Relaxed structures from a DFT study of P on O's site in InGaZnO4 (P2/m)

They can include metastable forms and reference structures, such as a clean host or a free molecule. Learned potentials proposed many of the starting structures, and made any amorphous part.

A periodic cell (Ga24In24O95PZn24, charge +1), relaxed in HSE06:
168
Lattice="-9.4983 3.2922 -8.6329 -2.0037 -9.8765 8.6329 -7.7547 6.5843 8.6329" pbc="T T T"
O -11.476 4.927 -5.456
O -8.549 3.224 -5.362
In -10.465 3.264 -4.372
In -10.5 -0.018 -4.297
In -7.636 1.635 -4.23
O -12.362 3.3 -3.299
O -9.573 -1.672 -3.157
O -6.663 -0.017 -3.242
O -9.554 1.625 -3.174
Ga -9.542 4.82 -1.429
Zn -12.45 0.006 -1.315
Zn -6.678 -0.005 -1.261
Zn -12.444 3.315 -1.298
Zn -6.673 3.301 -1.307
Ga -15.415 8.249 -1.32
Ga -9.546 -1.659 -1.223
Ga -9.542 1.614 -1.23
Ga -3.804 1.666 -1.201
O -10.461 3.228 -1.058
O -10.472 -3.315 -1.009
O -10.468 -0.015 -1.018
O -4.69 0.008 -1.032
O -7.698 -1.664 -0.928
O -13.47 1.652 -0.921
O -7.696 1.656 -0.914
O -13.62 4.846 -0.933
Zn -12.952 6.606 -0.747
O -9.521 -4.985 0.907
O -3.791 -1.652 0.935
O -9.516 -1.635 0.904
O -9.524 1.682 0.928
O -3.817 1.669 0.944
O -9.611 5.016 0.902
O -6.78 -3.314 1.029
O -12.552 0.012 1.049
O -6.774 0.005 1.025
O -15.36 4.919 1.01
O -15.288 8.197 0.956
O -1.058 -0.006 1.076
O -12.566 3.317 1.057
O -6.766 3.327 1.075
Ga -7.683 -4.964 1.225
O -12.541 -3.286 1.16
Zn -10.521 -3.308 1.2
Ga -7.676 -1.654 1.218
Ga -13.472 -1.63 1.207
Ga -13.469 1.654 1.226
Ga -7.681 1.666 1.224
O -12.698 6.583 1.227
Zn -10.574 -6.612 1.296
Zn -4.805 -3.307 1.333
Ga -1.95 -1.658 1.256
Zn -10.549 0.021 1.265
Zn -4.802 -0.004 1.334
Zn -10.564 3.329 1.3
Ga -13.562 4.862 1.418
Zn -16.336 6.579 1.381
O -7.642 -4.964 3.176
O -10.446 -3.297 3.185
O -1.951 -1.661 3.206
O -13.495 -1.632 3.167
O -7.643 -1.639 3.161
O -10.556 0.052 3.231
O -13.464 1.668 3.174
O -7.649 1.666 3.166
O -7.722 4.943 3.152
O -4.842 -3.285 3.32
O -4.821 -0.006 3.318
O -16.371 3.287 3.334
O -10.611 3.321 3.295
O -13.474 4.92 3.3
O -13.448 8.239 3.344
O -4.682 3.304 3.437
O -16.347 6.569 3.367
O -10.658 6.581 3.38
In -12.357 -3.285 3.957
In -9.555 -4.968 4.24
In -9.556 -1.615 4.227
In -12.471 0.034 4.218
In -3.87 -4.94 4.294
In -6.731 -3.288 4.324
In -3.864 -1.656 4.342
In -6.728 0.007 4.297
In -3.832 1.594 4.348
In -15.384 1.655 4.319
In -9.607 1.668 4.265
In -6.741 3.304 4.273
In -9.629 4.934 4.325
In -6.721 -6.571 4.402
In -15.364 -1.566 4.352
In -12.495 3.283 4.352
In -15.403 4.922 4.389
In -12.51 6.572 4.454
O -11.451 -1.565 5.233
O -8.636 -6.573 5.349
O -2.906 -6.587 5.319
O -11.44 -5.017 5.262
O -8.636 -3.285 5.29
O -2.901 -3.305 5.338
O -14.361 0.01 5.297
O -8.626 0.029 5.279
O -14.407 3.264 5.348
O -8.637 3.293 5.302
O -5.791 -1.631 5.449
O -17.322 1.626 5.447
O -11.527 1.655 5.41
O -5.788 1.664 5.41
O -5.776 -8.223 5.497
O -5.774 -4.919 5.464
O -13.793 -3.311 5.508
O -11.54 4.919 5.484
P -12.988 -3.3 6.986
Ga -11.562 -1.528 7.17
Zn -2.943 -6.577 7.279
Zn -8.742 -3.285 7.274
Zn -14.436 -0.028 7.305
Zn -8.736 0.005 7.267
Ga -5.913 1.616 7.345
Zn -14.44 3.268 7.329
Zn -8.719 3.293 7.292
Zn -8.735 6.597 7.294
Ga -5.815 -4.92 7.407
Ga -5.822 -1.639 7.396
Ga -17.303 1.615 7.387
Ga -11.549 1.684 7.356
Ga -11.549 4.94 7.426
O -15.616 -1.564 7.489
O -6.71 -6.567 7.59
O -6.743 -3.283 7.585
O -18.28 0.001 7.603
O -6.781 -0.013 7.58
O -12.458 0.073 7.556
O -12.461 3.3 7.599
O -6.748 3.288 7.579
O -9.748 -4.962 7.696
O -3.962 -4.951 7.744
O -9.771 -1.62 7.658
O -15.458 1.62 7.701
O -9.722 1.657 7.702
O -9.704 4.941 7.719
O -3.955 -8.204 7.757
O -11.631 -1.722 9.545
O -5.817 -1.632 9.548
O -5.823 -4.92 9.563
O -8.833 -3.275 9.631
O -11.557 1.627 9.594
O -14.569 -0.068 9.667
O -8.848 -0.022 9.675
O -8.803 3.281 9.697
Ga -9.759 -4.915 9.828
Ga -9.784 -1.657 9.833
Ga -3.967 -8.234 9.85
Zn -6.855 -3.27 9.934
Zn -12.569 -0.034 9.941
Ga -9.719 1.637 9.885
Zn -6.802 -6.558 10.011
Zn -6.881 -0.021 9.975
Zn -12.644 -3.299 10.079
Ga -15.538 -1.594 10.127
O -9.744 -1.647 11.8
O -9.699 1.64 11.836
O -6.865 -3.272 11.929
O -12.62 -0.009 11.947
In -8.785 -3.278 12.893
In -8.769 -0.016 12.944
In -11.642 -1.644 12.951
O -10.664 -3.288 13.948
O -7.86 -4.928 14.003

A periodic cell (Ga24In24O95PZn24, charge -1), relaxed in HSE06:
168
Lattice="-9.4983 3.2922 -8.6329 -2.0037 -9.8765 8.6329 -7.7547 6.5843 8.6329" pbc="T T T"
O -11.446 4.952 -5.425
O -8.597 3.298 -5.288
In -10.501 -0.003 -4.302
In -7.625 1.643 -4.312
In -10.497 3.293 -4.309
O -6.669 0.001 -3.297
O -12.383 3.284 -3.3
O -9.558 -1.654 -3.19
O -9.553 1.643 -3.18
Ga -9.555 -1.666 -1.253
Zn -12.451 -0.002 -1.327
Zn -6.689 -0.027 -1.311
Zn -12.454 3.295 -1.313
Zn -6.681 3.29 -1.316
Zn -12.451 6.596 -1.319
Ga -15.28 8.234 -1.289
Ga -9.558 1.638 -1.244
Ga -3.785 1.636 -1.234
Ga -9.559 4.948 -1.239
O -10.467 -3.309 -1.04
O -10.466 -0.017 -1.048
O -4.709 0.002 -1.03
O -10.464 3.292 -1.041
O -7.719 -1.678 -0.95
O -13.47 1.641 -0.95
O -7.709 1.639 -0.939
O -13.451 4.949 -0.92
O -9.543 -4.94 0.934
O -9.542 -1.659 0.92
O -9.544 1.633 0.893
O -3.781 1.64 0.93
O -9.542 4.953 0.893
O -6.798 -3.314 1.031
O -3.837 -1.656 1.016
O -12.549 0.005 1.027
O -6.779 -0.042 0.967
O -12.568 3.287 0.998
O -6.78 3.291 1.002
O -15.283 4.904 0.991
O -15.278 8.268 1.03
O -12.54 -3.285 1.051
O -1.027 0.024 1.132
O -12.544 6.586 1.055
Ga -7.698 -1.667 1.237
Ga -13.451 -1.642 1.233
Ga -13.464 1.65 1.237
Ga -7.685 1.62 1.174
Zn -10.563 -6.578 1.346
Ga -7.705 -4.95 1.259
Zn -10.562 -3.299 1.321
Ga -1.993 -1.598 1.286
Zn -10.567 -0.011 1.277
Zn -4.82 0.001 1.33
Zn -10.576 3.292 1.255
Ga -13.452 4.935 1.256
Zn -16.245 6.585 1.346
Zn -4.831 -3.297 1.356
O -7.647 1.562 3.074
O -7.646 5.023 3.075
O -7.706 -4.943 3.205
O -7.693 -1.671 3.17
O -13.45 -1.645 3.179
O -1.95 -1.647 3.219
O -13.476 1.64 3.172
O -10.703 3.291 3.201
O -13.458 4.947 3.199
O -13.439 8.23 3.221
O -10.607 -3.308 3.312
O -4.87 -3.291 3.347
O -10.625 -0.036 3.27
O -4.842 0.001 3.313
O -16.353 3.288 3.33
O -4.799 3.295 3.268
O -16.362 6.582 3.328
O -10.624 6.615 3.292
In -9.66 1.59 4.188
In -6.679 3.292 4.162
In -9.661 4.991 4.206
In -6.752 -6.586 4.334
In -9.627 -4.946 4.337
In -3.881 -4.932 4.314
In -12.504 -3.289 4.326
In -6.759 -3.291 4.337
In -9.627 -1.675 4.3
In -15.362 -1.631 4.304
In -3.884 -1.642 4.326
In -12.52 -0.003 4.3
In -6.75 0.006 4.312
In -15.381 1.646 4.325
In -3.855 1.638 4.326
In -12.506 3.292 4.311
In -15.378 4.933 4.321
In -12.52 6.591 4.336
O -8.649 -6.592 5.337
O -2.898 -6.562 5.323
O -14.4 -3.279 5.325
O -8.657 -3.31 5.331
O -2.904 -3.29 5.326
O -8.647 -0.088 5.285
O -14.402 0.002 5.322
O -14.402 3.285 5.326
O -11.562 -1.643 5.433
O -5.811 -1.64 5.443
O -17.307 1.644 5.447
O -11.631 1.611 5.429
O -5.721 1.607 5.432
O -11.628 4.965 5.446
O -5.798 -8.23 5.459
O -11.559 -4.933 5.454
O -5.806 -4.945 5.451
P -8.63 3.285 5.542
Zn -2.943 -6.595 7.304
Zn -8.693 -3.261 7.321
Zn -14.447 -0.003 7.307
Zn -8.703 0.036 7.25
Ga -11.571 1.638 7.35
Zn -14.438 3.271 7.314
Zn -8.695 6.565 7.263
Ga -5.8 -4.932 7.388
Ga -11.556 -1.631 7.381
Ga -5.815 -1.628 7.386
Ga -17.311 1.628 7.389
Ga -5.785 1.654 7.353
Ga -11.565 4.942 7.369
O -6.699 -6.587 7.598
O -12.47 -3.275 7.583
O -6.707 -3.286 7.566
O -18.221 -0.021 7.601
O -12.479 0.002 7.609
O -6.725 0.026 7.58
O -12.45 3.287 7.602
O -3.945 -8.239 7.719
O -9.711 -4.932 7.689
O -3.958 -4.947 7.703
O -15.458 -1.635 7.736
O -9.72 -1.612 7.686
O -15.471 1.63 7.702
Zn -8.695 3.299 7.728
O -6.583 3.304 7.752
O -9.786 1.562 7.852
O -9.772 5.036 7.859
O -5.793 -4.923 9.549
O -5.803 -1.639 9.535
O -8.772 -3.257 9.593
O -11.54 -1.644 9.562
O -14.546 0 9.702
O -8.781 -0.009 9.737
O -11.596 1.645 9.669
O -8.808 3.295 9.724
Ga -9.686 -4.914 9.808
Ga -3.945 -8.224 9.886
Zn -6.803 -6.583 9.908
Zn -12.57 -3.283 9.931
Zn -6.814 -3.279 9.95
Ga -15.452 -1.642 9.898
Ga -9.696 -1.635 9.872
Ga -9.751 1.605 9.912
Zn -12.575 -0.009 9.965
Zn -6.818 -0.002 9.969
O -9.702 -1.64 11.814
O -9.704 1.65 11.846
O -6.847 -3.276 11.926
O -12.616 -0.002 11.961
In -8.754 -3.295 12.942
In -11.628 -1.622 12.947
In -8.756 -0.008 12.945
O -10.645 -3.207 13.936
O -7.722 -4.887 14.061

A periodic cell (Ga24In24O95PZn24, charge +1), relaxed in DD-r2SCAN (24.7% exact exchange):
168
Lattice="-9.4467 3.2725 -8.5453 -1.9887 -9.8174 8.5453 -7.7065 6.545 8.5453" pbc="T T T"
O -11.414 4.895 -5.405
O -8.494 3.194 -5.327
In -10.439 -0.015 -4.272
In -10.406 3.246 -4.34
In -7.597 1.629 -4.171
O -12.288 3.281 -3.259
O -6.629 -0.021 -3.211
O -9.518 -1.656 -3.139
O -9.506 1.615 -3.147
Ga -9.489 4.791 -1.413
Zn -12.378 0.003 -1.305
Zn -12.37 3.299 -1.275
Zn -6.628 3.284 -1.281
Ga -15.341 8.207 -1.315
Ga -9.492 -1.647 -1.219
Zn -6.636 -0.007 -1.244
Ga -9.489 1.602 -1.218
Ga -3.782 1.661 -1.185
O -10.415 -3.289 -1.008
O -10.408 -0.016 -1.012
O -4.661 0.012 -1.028
O -10.397 3.207 -1.048
O -7.656 -1.654 -0.927
O -13.394 1.64 -0.917
O -7.652 1.647 -0.918
O -13.542 4.829 -0.916
Zn -12.907 6.599 -0.759
O -9.465 -4.951 0.896
O -9.458 -1.625 0.891
O -3.768 -1.635 0.918
O -9.463 1.668 0.914
O -3.795 1.668 0.933
O -9.558 4.989 0.871
O -15.156 8.156 0.88
O -6.741 -3.295 1.01
O -12.48 0.009 1.041
O -6.731 0.004 1.004
O -12.49 3.298 1.026
O -15.276 4.892 0.988
O -1.049 -0.002 1.059
O -6.72 3.306 1.056
Ga -7.636 -4.935 1.194
O -12.469 -3.261 1.158
Zn -10.463 -3.284 1.176
Ga -13.399 -1.618 1.206
Ga -7.628 -1.645 1.195
Ga -1.937 -1.643 1.23
Zn -10.49 0.018 1.238
Ga -13.388 1.644 1.199
Ga -7.631 1.654 1.2
O -12.637 6.559 1.196
Zn -10.509 -6.572 1.257
Zn -4.778 -3.282 1.301
Zn -4.772 0.002 1.317
Zn -10.502 3.307 1.267
Zn -16.235 6.555 1.333
Ga -13.482 4.836 1.371
O -7.588 -4.945 3.128
O -10.382 -3.277 3.144
O -13.436 -1.62 3.147
O -7.594 -1.628 3.121
O -13.383 1.669 3.126
O -7.604 1.651 3.125
O -7.695 4.912 3.096
O -1.94 -1.648 3.162
O -10.492 0.049 3.189
O -10.55 3.3 3.245
O -13.392 4.898 3.244
O -4.81 -3.258 3.273
O -4.789 0.005 3.284
O -16.277 3.268 3.282
O -16.242 6.546 3.306
O -10.605 6.543 3.328
O -13.37 8.196 3.327
O -4.649 3.299 3.423
In -12.289 -3.26 3.904
In -9.498 -4.939 4.181
In -3.846 -4.907 4.231
In -9.498 -1.607 4.18
In -12.401 0.035 4.159
In -9.553 1.656 4.215
In -6.709 3.283 4.214
In -6.688 -3.267 4.269
In -3.839 -1.641 4.297
In -6.685 0.008 4.255
In -15.293 1.645 4.261
In -3.804 1.595 4.32
In -12.423 3.265 4.294
In -15.312 4.896 4.32
In -9.575 4.906 4.269
In -6.677 -6.524 4.377
In -15.281 -1.564 4.417
In -12.436 6.529 4.412
O -11.372 -4.986 5.201
O -8.581 -3.27 5.229
O -11.388 -1.559 5.175
O -14.254 0.046 5.247
O -8.576 0.028 5.226
O -8.593 3.271 5.242
O -8.59 -6.525 5.299
O -2.892 -6.544 5.253
O -2.879 -3.286 5.276
O -11.459 1.646 5.35
O -14.323 3.253 5.282
O -5.735 -8.174 5.439
O -5.73 -4.881 5.405
O -13.73 -3.298 5.449
O -5.755 -1.62 5.392
O -17.225 1.62 5.382
O -5.758 1.657 5.364
O -11.472 4.887 5.423
P -12.918 -3.286 6.924
Ga -11.496 -1.525 7.097
Zn -2.924 -6.531 7.199
Zn -8.68 -3.268 7.199
O -15.521 -1.567 7.198
Zn -14.345 -0.02 7.241
Zn -8.683 0.003 7.198
Zn -14.352 3.252 7.246
Zn -8.667 3.278 7.213
Zn -8.685 6.567 7.211
Ga -5.776 -4.888 7.338
Ga -5.788 -1.634 7.323
Ga -17.204 1.612 7.302
Ga -5.883 1.606 7.283
Ga -11.48 1.676 7.276
Ga -11.48 4.913 7.35
O -6.664 -6.525 7.494
O -6.7 -3.265 7.502
O -18.176 0.011 7.528
O -6.738 -0.018 7.507
O -12.376 0.071 7.486
O -12.386 3.282 7.519
O -6.711 3.27 7.51
O -9.688 -4.931 7.614
O -9.712 -1.617 7.572
O -15.371 1.616 7.616
O -9.663 1.651 7.618
O -9.646 4.918 7.632
O -3.929 -8.147 7.678
O -3.933 -4.92 7.663
O -11.561 -1.717 9.435
O -5.786 -4.893 9.455
O -8.772 -3.256 9.53
O -5.779 -1.63 9.451
O -14.49 -0.085 9.52
O -11.485 1.622 9.492
O -8.796 -0.021 9.557
O -8.746 3.269 9.587
Ga -3.939 -8.182 9.745
Ga -9.7 -4.885 9.709
Ga -9.723 -1.649 9.711
Zn -6.808 -3.259 9.846
Zn -12.492 -0.033 9.814
Ga -9.655 1.632 9.764
Zn -6.755 -6.511 9.935
Zn -6.842 -0.026 9.852
Zn -12.581 -3.281 9.953
Ga -15.433 -1.582 10.055
O -9.686 -1.631 11.661
O -9.634 1.632 11.699
O -6.811 -3.273 11.823
O -12.553 -0.007 11.805
In -8.738 -3.256 12.737
In -11.575 -1.631 12.799
In -8.714 -0.013 12.802
O -7.883 -4.893 13.847
O -10.606 -3.261 13.794

A periodic cell (Ga24In24O95PZn24, charge -1), relaxed in DD-r2SCAN (24.7% exact exchange):
168
Lattice="-9.4467 3.2725 -8.5453 -1.9887 -9.8174 8.5453 -7.7065 6.545 8.5453" pbc="T T T"
O -11.382 4.925 -5.377
O -8.55 3.28 -5.244
In -10.443 -0.002 -4.262
In -7.582 1.635 -4.275
In -10.439 3.276 -4.271
O -6.631 0.004 -3.266
O -12.313 3.267 -3.267
O -9.504 -1.642 -3.158
O -9.499 1.635 -3.151
Zn -12.379 0 -1.309
Zn -6.648 -0.025 -1.297
Zn -12.382 3.277 -1.297
Zn -6.641 3.273 -1.302
Zn -12.378 6.558 -1.302
Ga -15.194 8.186 -1.268
Ga -9.502 -1.654 -1.238
Ga -9.504 1.63 -1.233
Ga -3.765 1.627 -1.221
Ga -9.505 4.921 -1.228
O -10.407 -3.287 -1.029
O -10.406 -0.014 -1.039
O -4.681 0.004 -1.02
O -10.402 3.275 -1.033
O -7.676 -1.665 -0.946
O -13.395 1.633 -0.946
O -7.665 1.632 -0.937
O -13.375 4.921 -0.914
O -9.486 -4.909 0.92
O -9.484 -1.647 0.907
O -6.74 -0.039 0.949
O -9.486 1.625 0.883
O -3.758 1.633 0.918
O -9.484 4.925 0.883
O -12.468 -3.263 1.032
O -6.759 -3.291 1.011
O -3.815 -1.644 1.003
O -12.478 0.007 1.008
O -12.495 3.268 0.98
O -6.741 3.274 0.986
O -15.191 4.874 0.978
O -12.471 6.547 1.036
O -15.187 8.221 1.013
O -1.022 0.025 1.115
Ga -7.658 -4.918 1.234
Ga -7.651 -1.654 1.214
Ga -13.372 -1.63 1.21
Ga -13.385 1.642 1.216
Ga -7.638 1.612 1.151
Zn -10.516 3.274 1.227
Ga -13.371 4.906 1.234
Zn -10.504 -6.537 1.318
Zn -10.503 -3.277 1.294
Zn -4.805 -3.274 1.331
Ga -1.981 -1.588 1.268
Zn -10.508 -0.009 1.25
Zn -4.794 0.005 1.306
Zn -16.153 6.547 1.323
O -7.598 1.553 3.035
O -7.597 4.997 3.038
O -7.646 -1.658 3.131
O -13.37 -1.633 3.139
O -13.396 1.633 3.134
O -7.66 -4.91 3.163
O -1.939 -1.634 3.183
O -10.564 -0.036 3.227
O -10.643 3.273 3.158
O -4.768 3.277 3.227
O -13.377 4.918 3.161
O -10.563 6.58 3.248
O -13.359 8.183 3.179
O -10.546 -3.287 3.269
O -4.841 -3.268 3.306
O -4.813 0.004 3.273
O -16.256 3.268 3.29
O -16.265 6.543 3.288
In -9.602 1.582 4.134
In -6.638 3.275 4.116
In -9.571 -1.663 4.249
In -9.603 4.964 4.151
In -6.711 -6.545 4.284
In -9.57 -4.915 4.286
In -3.858 -4.901 4.267
In -12.43 -3.267 4.276
In -6.719 -3.269 4.288
In -15.271 -1.62 4.257
In -3.862 -1.63 4.28
In -12.446 -0.001 4.253
In -6.71 0.008 4.267
In -15.29 1.638 4.279
In -3.831 1.631 4.278
In -12.431 3.274 4.269
In -15.287 4.904 4.274
In -12.445 6.553 4.286
O -8.598 -0.085 5.229
O -8.597 -6.55 5.28
O -2.88 -6.522 5.27
O -14.313 -3.258 5.271
O -8.606 -3.288 5.274
O -2.886 -3.269 5.272
O -14.316 0.003 5.269
O -14.317 3.267 5.274
O -5.764 -8.178 5.401
O -11.491 -4.902 5.395
O -5.772 -4.913 5.393
O -11.493 -1.632 5.376
O -5.777 -1.627 5.387
O -17.206 1.635 5.393
O -11.56 1.601 5.374
O -5.686 1.602 5.378
O -11.557 4.938 5.39
P -8.581 3.268 5.483
Zn -2.923 -6.554 7.235
Zn -8.638 -3.238 7.247
Zn -14.358 -0.002 7.239
Zn -8.649 0.04 7.181
Zn -14.348 3.253 7.246
Zn -8.643 6.525 7.194
Ga -5.767 -4.9 7.314
Ga -11.486 -1.619 7.308
Ga -5.782 -1.616 7.314
Ga -17.211 1.62 7.318
Ga -11.501 1.63 7.281
Ga -5.751 1.645 7.285
Ga -11.495 4.915 7.299
O -6.658 -6.546 7.519
O -12.394 -3.254 7.506
O -6.666 -3.265 7.488
O -18.114 -0.019 7.524
O -12.403 0.004 7.533
O -6.685 0.028 7.502
O -12.374 3.269 7.525
O -3.921 -8.19 7.637
O -9.653 -4.9 7.603
O -3.935 -4.916 7.62
O -9.661 -1.599 7.603
O -15.38 1.622 7.62
O -15.367 -1.624 7.654
Zn -8.638 3.281 7.651
O -6.543 3.285 7.678
O -9.726 1.556 7.773
O -9.713 5.006 7.78
O -5.755 -4.891 9.449
O -5.765 -1.629 9.435
O -8.718 -3.236 9.488
O -11.467 -1.633 9.462
O -14.457 0.002 9.595
O -8.726 -0.007 9.633
O -11.524 1.638 9.567
O -8.754 3.277 9.632
Ga -9.624 -4.882 9.699
Ga -3.917 -8.173 9.776
Zn -6.761 -6.541 9.797
Zn -12.495 -3.261 9.816
Zn -6.773 -3.258 9.838
Ga -15.356 -1.631 9.786
Ga -9.634 -1.624 9.763
Ga -9.689 1.597 9.807
Zn -12.5 -0.008 9.851
Zn -6.777 -0.002 9.858
O -9.64 -1.63 11.688
O -9.644 1.64 11.723
O -6.803 -3.254 11.799
O -12.539 0.001 11.831
In -8.698 -3.274 12.812
In -11.557 -1.61 12.81
In -8.701 -0.007 12.812
O -10.581 -3.187 13.793
O -7.671 -4.858 13.92

A periodic cell (Ga24In24O95PZn24, charge +1), relaxed in r2SCAN:
168
Lattice="-9.5138 3.2959 -8.5977 -2.0024 -9.8877 8.5977 -7.7605 6.5918 8.5977" pbc="T T T"
O -8.552 3.214 -5.369
O -11.499 4.924 -5.439
In -10.479 3.271 -4.365
In -10.513 -0.014 -4.3
In -7.652 1.64 -4.193
O -12.375 3.304 -3.265
O -9.584 -1.667 -3.156
O -6.678 -0.023 -3.225
O -9.574 1.627 -3.162
Ga -9.559 4.831 -1.415
Zn -12.467 0.001 -1.309
Zn -12.458 3.324 -1.275
Zn -6.673 3.308 -1.285
Ga -15.452 8.264 -1.32
Ga -9.559 -1.657 -1.224
Zn -6.682 -0.007 -1.249
Ga -9.557 1.616 -1.22
Ga -3.809 1.674 -1.188
O -10.497 -3.311 -1.009
O -10.488 -0.014 -1.012
O -4.697 0.013 -1.032
O -10.476 3.232 -1.048
O -7.707 -1.666 -0.931
O -13.486 1.652 -0.92
O -7.702 1.66 -0.922
O -13.631 4.872 -0.905
Zn -12.994 6.661 -0.77
O -9.535 -4.987 0.897
O -9.527 -1.636 0.893
O -3.798 -1.645 0.922
O -9.531 1.681 0.917
O -3.826 1.683 0.938
O -9.63 5.027 0.866
O -15.25 8.215 0.866
O -6.783 -3.32 1.011
O -12.563 0.007 1.044
O -6.772 0.003 1.004
O -12.572 3.32 1.024
O -15.392 4.926 0.99
O -1.051 -0.002 1.061
O -6.757 3.329 1.06
Ga -7.69 -4.971 1.196
O -12.554 -3.284 1.181
Zn -10.538 -3.307 1.179
Ga -7.681 -1.658 1.2
Ga -1.95 -1.653 1.235
Ga -13.496 -1.629 1.219
Zn -10.563 0.019 1.243
Ga -13.482 1.654 1.204
Ga -7.681 1.666 1.204
O -12.718 6.61 1.198
Zn -10.581 -6.622 1.26
Zn -4.811 -3.306 1.305
Zn -4.805 0.003 1.326
Zn -10.574 3.332 1.272
Zn -16.349 6.607 1.333
Ga -13.577 4.87 1.364
O -7.639 -4.985 3.142
O -7.646 -1.639 3.138
O -13.478 1.681 3.141
O -7.657 1.66 3.142
O -7.756 4.946 3.108
O -10.448 -3.301 3.155
O -1.955 -1.659 3.18
O -13.54 -1.627 3.171
O -10.565 0.048 3.202
O -4.843 -3.278 3.285
O -4.821 0.008 3.301
O -16.393 3.29 3.294
O -10.625 3.324 3.256
O -13.487 4.934 3.254
O -16.355 6.596 3.316
O -10.682 6.588 3.34
O -4.681 3.328 3.448
O -13.464 8.256 3.351
In -12.374 -3.281 3.916
In -9.564 -4.975 4.205
In -9.564 -1.618 4.208
In -12.488 0.034 4.183
In -9.622 1.668 4.241
In -6.759 3.304 4.237
In -3.873 -4.941 4.253
In -6.734 -3.291 4.294
In -3.865 -1.651 4.326
In -6.73 0.009 4.286
In -15.401 1.656 4.286
In -12.512 3.288 4.316
In -15.42 4.931 4.34
In -9.644 4.94 4.296
In -6.723 -6.57 4.411
In -3.831 1.609 4.354
In -12.523 6.573 4.44
In -15.393 -1.578 4.489
O -11.449 -5.021 5.235
O -11.466 -1.572 5.209
O -8.651 -6.571 5.339
O -2.914 -6.591 5.287
O -8.641 -3.295 5.267
O -2.899 -3.31 5.315
O -8.636 0.029 5.267
O -14.346 0.059 5.292
O -14.425 3.279 5.318
O -8.657 3.293 5.279
O -5.766 -4.914 5.441
O -5.795 -1.633 5.429
O -17.348 1.632 5.419
O -11.539 1.657 5.385
O -5.798 1.67 5.409
O -5.772 -8.235 5.474
O -13.822 -3.325 5.477
O -11.553 4.919 5.459
P -13.012 -3.312 6.97
Ga -11.58 -1.545 7.146
Zn -2.946 -6.576 7.24
Zn -8.738 -3.293 7.245
O -15.626 -1.585 7.176
Zn -8.745 0.003 7.247
Zn -14.446 -0.018 7.292
Ga -5.924 1.619 7.342
Ga -11.563 1.686 7.324
Zn -14.453 3.276 7.29
Zn -8.73 3.302 7.258
Zn -8.747 6.615 7.257
Ga -5.816 -4.924 7.388
Ga -5.83 -1.649 7.372
Ga -17.328 1.625 7.351
Ga -11.562 4.948 7.398
O -6.715 -6.572 7.537
O -12.466 0.067 7.541
O -6.752 -3.29 7.552
O -9.777 -1.631 7.62
O -18.309 0.01 7.583
O -6.789 -0.02 7.56
O -12.479 3.305 7.571
O -6.767 3.294 7.569
O -3.951 -8.202 7.729
O -9.753 -4.966 7.664
O -3.956 -4.958 7.715
O -15.477 1.629 7.664
O -9.729 1.663 7.668
O -9.711 4.955 7.68
O -5.832 -4.93 9.51
O -11.646 -1.733 9.486
O -5.824 -1.645 9.509
O -11.569 1.633 9.547
O -8.825 -3.28 9.585
O -14.589 -0.093 9.559
O -8.853 -0.022 9.608
O -8.802 3.295 9.643
Ga -3.967 -8.241 9.805
Ga -9.767 -4.919 9.764
Ga -9.789 -1.662 9.764
Ga -9.722 1.645 9.818
Zn -6.854 -3.286 9.915
Zn -12.577 -0.035 9.869
Zn -6.891 -0.029 9.909
Zn -6.799 -6.556 10.006
Zn -12.668 -3.306 10.009
Ga -15.536 -1.595 10.124
O -9.756 -1.641 11.726
O -9.701 1.645 11.766
O -6.856 -3.305 11.9
O -12.645 -0.007 11.867
In -8.803 -3.278 12.81
In -11.658 -1.642 12.874
In -8.775 -0.013 12.881
O -7.965 -4.928 13.935
O -10.684 -3.282 13.884
